Relaxed surfaces of LaIrO3 (Pnma)

Miller indices refer to the conventional cell with roughly a = 6.0 Å, b = 8.0 Å, c = 5.5 Å. A slab's termination, or an adsorbate's site, needn't be the most stable one. Unless it was free, the lattice is the bulk crystal's, which may come from another functional.

A (201) slab (16 Ir, 16 La and 48 O atoms), relaxed in r2SCAN:
80
Lattice="7.9276 0 0 0 12.3871 0 0 0 26.0114" pbc="T T F"
O 2.314 2.012 7.405
Ir 3.467 0.864 8.191
La 1.984 7.007 8.431
O 4.08 11.475 8.453
O 0.226 4.982 8.614
O 3.549 4.936 8.672
La 5.922 3.839 8.805
O 2.055 9.372 8.765
O 0.339 11.587 8.965
La 1.791 3.34 9.339
Ir 3.974 9.766 9.269
O 4.123 7.62 9.427
O 7.77 7.567 9.391
Ir 0.16 9.678 9.396
O 4.415 1.864 9.542
O 7.38 2.207 9.577
O 6.012 10.032 9.772
La 6.255 12.365 9.842
O 5.908 5.323 10.442
Ir 3.895 5.822 10.503
Ir 7.927 5.82 10.503
La 2.027 11.724 10.649
O 1.948 6.377 10.69
O 1.936 1.657 11.095
La 5.944 8.164 11.208
O 3.553 9.535 11.246
O 3.504 3.989 11.398
O 0.285 9.397 11.366
Ir 3.956 1.963 11.548
O 0.28 4.043 11.539
Ir 7.858 2.022 11.599
O 4.429 12.263 11.723
O 7.577 12.251 11.812
O 5.898 2.471 12.018
O 4.363 6.738 12.383
O 7.51 6.696 12.419
La 1.998 8.083 12.368
La 5.933 4.708 12.818
O 5.968 9.895 12.991
Ir 0.026 10.554 13.042
Ir 3.99 10.589 12.97
O 2.005 11.248 13.021
La 1.969 4.048 13.194
La 5.962 0.673 13.643
O 0.4 2.018 13.629
O 3.546 2.06 13.593
O 1.934 6.285 13.994
O 3.613 8.892 14.199
O 0.465 8.88 14.289
Ir 3.894 6.734 14.413
O 4.244 4.714 14.472
Ir 7.92 6.793 14.464
O 7.468 4.767 14.613
O 4.249 11.746 14.645
La 1.981 0.592 14.803
O 7.516 11.608 14.765
O 5.9 7.099 14.917
O 5.911 2.379 15.321
La 5.99 9.419 15.363
Ir 3.963 2.937 15.508
Ir 7.859 2.934 15.508
O 1.945 3.433 15.57
La 2.291 8.779 16.169
O 2.048 11.111 16.239
O 3.416 6.549 16.434
O 0.451 6.892 16.469
O 0.159 1.136 16.585
O 3.807 1.189 16.621
Ir 4.124 11.466 16.616
La 5.755 5.417 16.673
Ir 0.01 11.377 16.743
O 4.303 9.557 17.047
La 1.958 4.917 17.206
O 6.019 11.772 17.246
O 7.513 3.82 17.339
O 4.19 3.774 17.397
La 5.948 1.749 17.581
O 0.117 9.668 17.559
Ir 7.431 7.892 17.82
O 6.278 6.744 18.607

A (100) slab (8 Ir, 8 La and 24 O atoms), relaxed in r2SCAN:
40
Lattice="5.4468 0 0 0 7.9276 0 0 0 26.8177" pbc="T T F"
O 0.903 4.092 7.934
O 0.903 7.8 7.934
La 5.278 1.982 8.526
O 3.034 5.946 8.757
Ir 2.486 4.017 9.064
La 5.376 5.946 9.084
Ir 2.486 7.875 9.064
O 1.979 1.982 9.318
O 4.441 0.388 10.153
O 4.441 3.576 10.153
O 1.868 4.22 10.953
O 1.868 7.671 10.953
O 5.059 5.946 11.521
La 2.978 1.982 11.563
Ir 0.093 0.006 11.9
Ir 0.093 3.957 11.9
O 0.638 1.982 12.182
La 2.797 5.946 12.331
O 3.876 0.402 13.15
O 3.876 3.561 13.15
O 1.152 4.366 13.667
O 1.152 7.525 13.667
La 0.074 1.982 14.487
O 3.361 5.946 14.636
Ir 2.817 3.97 14.917
Ir 2.817 7.921 14.917
O 2.336 1.982 15.297
La 0.255 5.946 15.255
O 4.591 0.256 15.865
O 4.591 3.707 15.865
O 1.717 4.352 16.665
O 1.717 7.54 16.665
O 4.702 5.946 17.5
La 2.652 1.982 17.734
Ir 5.209 0.053 17.754
Ir 5.209 3.911 17.754
O 0.311 1.982 18.061
La 2.554 5.946 18.292
O 3.626 0.128 18.883
O 3.626 3.836 18.883

A (011) slab (12 Ir, 12 La and 36 O atoms), relaxed in r2SCAN with the first 22 atoms held:
60
Lattice="5.8967 0 0 0 9.6185 0 0 0 29.1079" pbc="T T F"
O 3.123 0.596 12.309
O 5.722 5.405 12.309
O 1.782 3.206 12.722
O 1.166 8.016 12.722
La 5.475 0.205 12.879
La 3.37 5.014 12.879
O 4.73 2.815 13.291
O 4.115 7.624 13.291
Ir 2.948 1.907 13.901
Ir 0 6.717 13.901
O 1.166 1 14.51
O 1.782 5.809 14.51
La 0.422 3.61 14.922
La 2.526 8.419 14.922
O 4.115 0.608 15.079
O 4.73 5.418 15.079
O 2.773 3.219 15.492
O 0.175 8.028 15.492
Ir 0 0.365 16.145
Ir 2.948 5.174 16.145
O 5.722 2.321 16.799
O 3.123 7.13 16.799
O 3.278 3.547 8.179
La 5.58 3.699 8.261
O 4.168 0.511 8.421
O 0.784 1.697 8.43
O 1.702 6.176 8.47
La 3.236 7.883 8.543
O 4.633 5.98 8.785
Ir 2.995 4.997 9.536
Ir 5.654 0.409 9.553
La 2.626 1.881 9.961
O 1.174 4.097 10.1
O 1.709 8.939 10.072
La 0.354 6.709 10.43
O 4.256 3.646 10.553
O 4.616 8.505 10.564
O 0.428 1.504 11.1
O 2.713 6.371 11.056
Ir 0.051 3.408 11.681
Ir 2.91 8.294 11.675
O 1.129 4.832 17.097
O 1.801 0.053 17.281
La 3.348 1.918 17.325
La 5.554 6.69 17.343
O 4.005 4.574 17.785
O 4.774 9.386 17.817
Ir 5.834 3.71 18.375
Ir 3.033 8.305 18.467
O 1.643 2.811 18.987
O 1.549 7.105 19.04
La 0.573 0.629 19.446
La 2.551 4.94 19.633
O 4.036 6.983 19.662
O 4.611 2.994 19.796
O 0.211 5.176 19.751
O 2.946 9.524 20.033
Ir 5.833 7.258 20.206
Ir 3.839 1.452 20.404
O 0.352 8.727 21.189
